Relaxed structures from a DFT study of the aqueous equilibrium [Ru(NH3)5(H2O)]²⁺ ⇌ [Ru(NH3)5(OH)]⁺ + H⁺

They can include metastable forms and fragments. Learned potentials proposed many of the starting structures.

A dissolved species (17 H, 5 N, 1 O and 1 Ru atoms, charge +2, singlet), relaxed in B3LYP-D4 in a continuum of water:
24
pbc="F F F"
Ru 0.027 -0.067 -0.051
N 1.586 -0.329 1.402
H 2.063 0.544 1.647
H 1.246 -0.715 2.288
H 2.325 -0.967 1.091
N -0.965 -1.823 0.69
H -1.985 -1.735 0.708
H -0.769 -2.65 0.119
H -0.695 -2.076 1.646
N -1.531 0.186 -1.512
H -1.352 -0.332 -2.377
H -2.448 -0.134 -1.184
H -1.667 1.161 -1.798
N 1.023 1.675 -0.816
H 1.678 2.096 -0.15
H 0.378 2.426 -1.08
H 1.574 1.477 -1.657
N -1.059 1.128 1.313
H -1.081 2.12 1.055
H -0.683 1.102 2.266
H -2.041 0.846 1.399
O 1.107 -1.349 -1.489
H 1.301 -0.909 -2.333
H 1.968 -1.674 -1.179

A dissolved species with 12 outer waters (41 H, 5 N, 13 O and 1 Ru atoms, charge +2, singlet), relaxed in B3LYP-D4 in a continuum of water:
60
pbc="F F F"
Ru -0.458 0.174 -0.517
N 1.168 0.494 0.841
H 1.37 1.49 0.963
H 1.019 0.125 1.782
H 2.034 0.063 0.509
N -1.24 -1.418 0.691
H -2.264 -1.435 0.713
H -0.956 -2.347 0.37
H -0.944 -1.367 1.669
N -2.077 -0.082 -1.918
H -1.871 -0.72 -2.691
H -2.932 -0.442 -1.485
H -2.334 0.816 -2.34
N 0.336 1.772 -1.72
H 0.726 2.531 -1.155
H -0.376 2.207 -2.313
H 1.09 1.463 -2.339
N -1.727 1.508 0.533
H -1.727 2.463 0.165
H -1.473 1.593 1.524
H -2.704 1.203 0.515
O 0.826 -1.311 -1.535
H 1.502 -0.896 -2.126
H 1.31 -1.853 -0.863
O 0.141 -0.417 -5.001
H 0.265 -0.672 -5.927
H -0.207 -1.226 -4.551
O 0.123 -4.322 1.907
H 0.74 -3.822 1.32
H -0.589 -4.626 1.324
O -1.133 4.582 -0.384
H -0.492 4.263 0.297
H -1.731 5.178 0.092
O 2.319 -0.024 -3.399
H 3.123 -0.425 -3.761
H 1.622 -0.15 -4.093
O -0.687 -2.537 -3.431
H -0.326 -3.393 -3.707
H -0.114 -2.234 -2.683
O 1.945 -2.845 0.424
H 2.362 -2.371 1.193
H 2.631 -3.444 0.093
O 0.826 -0.467 3.939
H 0.2 -1.242 3.926
H 1.103 -0.383 4.865
O 2.993 -1.678 2.638
H 3.639 -0.982 2.442
H 2.265 -1.219 3.121
O -0.773 -2.64 3.876
H -0.49 -3.25 3.148
H -1.707 -2.448 3.698
O -2.392 3.124 -2.434
H -2.696 3.759 -3.098
H -1.98 3.672 -1.73
O 0.663 3.602 1.467
H 1.203 4.273 1.909
H 0.274 3.059 2.194
O -0.503 1.912 3.323
H -0.044 1.081 3.59
H -0.875 2.279 4.139

A dissolved species (16 H, 5 N, 1 O and 1 Ru atoms, charge +1, singlet), relaxed in B3LYP-D4 in a continuum of water:
23
pbc="F F F"
Ru 0.206 0.007 -0.022
N -0.031 1.891 0.994
H -0.315 1.798 1.974
H 0.843 2.427 1.012
H -0.725 2.51 0.566
N -0.292 0.957 -1.885
H -0.662 0.315 -2.593
H 0.53 1.396 -2.313
H -0.991 1.701 -1.798
N 0.478 -1.863 -1.046
H 1.419 -1.932 -1.445
H 0.367 -2.686 -0.447
H -0.168 -2.004 -1.829
N -1.873 -0.455 0.331
H -2.107 -0.532 1.325
H -2.51 0.254 -0.044
H -2.173 -1.339 -0.088
N 0.75 -0.925 1.839
H 1.735 -0.754 2.064
H 0.217 -0.585 2.645
H 0.637 -1.944 1.845
O 2.291 0.436 -0.36
H 2.374 1.328 -0.726

A dissolved species (16 H, 5 N, 1 O and 1 Ru atoms, charge +1, singlet), relaxed in B3LYP-D4 in a continuum of water:
23
pbc="F F F"
Ru -0.137 -0.077 0.135
N 1.266 0.4 -1.434
H 1.375 -0.351 -2.121
H 2.211 0.59 -1.087
H 1.006 1.229 -1.978
N 0.805 1.347 1.442
H 0.4 1.327 2.383
H 1.809 1.187 1.57
H 0.722 2.318 1.126
N -1.109 -1.516 -1.135
H -1.896 -1.963 -0.654
H -0.499 -2.28 -1.441
H -1.5 -1.117 -1.994
N -1.475 1.454 -0.571
H -1.087 2.4 -0.514
H -1.759 1.332 -1.548
H -2.345 1.478 -0.03
N 1.179 -1.611 0.866
H 2.119 -1.277 1.1
H 1.319 -2.387 0.212
H 0.812 -2.034 1.725
O -1.531 -0.609 1.69
H -1.688 0.159 2.257

A dissolved species with 12 outer waters (40 H, 5 N, 13 O and 1 Ru atoms, charge +1, singlet), relaxed in B3LYP-D4 in a continuum of water:
59
pbc="F F F"
Ru -0.499 0.047 -0.755
N -0.504 1.715 0.616
H -1.181 1.579 1.369
H 0.395 1.881 1.071
H -0.755 2.6 0.171
N -0.881 1.417 -2.368
H -0.968 0.982 -3.29
H -0.137 2.117 -2.454
H -1.745 1.949 -2.217
N -0.532 -1.606 -2.13
H 0.295 -2.204 -2.048
H -1.339 -2.221 -1.988
H -0.566 -1.314 -3.11
N -2.583 -0.183 -0.358
H -2.787 -0.017 0.634
H -3.184 0.455 -0.886
H -2.914 -1.131 -0.562
N -0.105 -1.272 0.907
H 0.832 -1.15 1.298
H -0.753 -1.093 1.678
H -0.197 -2.27 0.697
O 1.651 0.218 -1.14
H 1.783 0.444 -2.072
O -1.074 4.862 -0.726
H -0.974 5.184 0.182
H -0.186 4.499 -0.974
O 1.305 3.808 -1.516
H 1.938 4.488 -1.792
H 1.789 3.259 -0.847
O -0.659 -4.298 0.234
H -0.682 -5.13 0.729
H 0.161 -4.339 -0.324
O -2.923 -3.243 -0.889
H -3.501 -3.951 -1.206
H -2.147 -3.701 -0.487
O 0.026 0.682 4.022
H 0.863 0.741 3.489
H 0.031 1.466 4.591
O -2.369 0.181 2.77
H -1.531 0.376 3.257
H -3.047 0.105 3.457
O 2.572 2.11 0.238
H 3.525 2.184 0.082
H 2.243 1.31 -0.352
O 2.864 -1.946 -0.645
H 3.733 -1.894 -1.068
H 2.373 -1.056 -0.885
O 1.629 -4.276 -1.224
H 1.497 -4.319 -2.183
H 2.083 -3.407 -1.059
O -3.239 3.213 -1.154
H -3.407 2.735 -0.329
H -2.462 3.788 -0.955
O 3.156 -1.828 2.051
H 2.56 -2.493 2.426
H 3.057 -1.916 1.067
O 2.378 0.762 2.677
H 2.646 -0.161 2.455
H 2.449 1.263 1.831
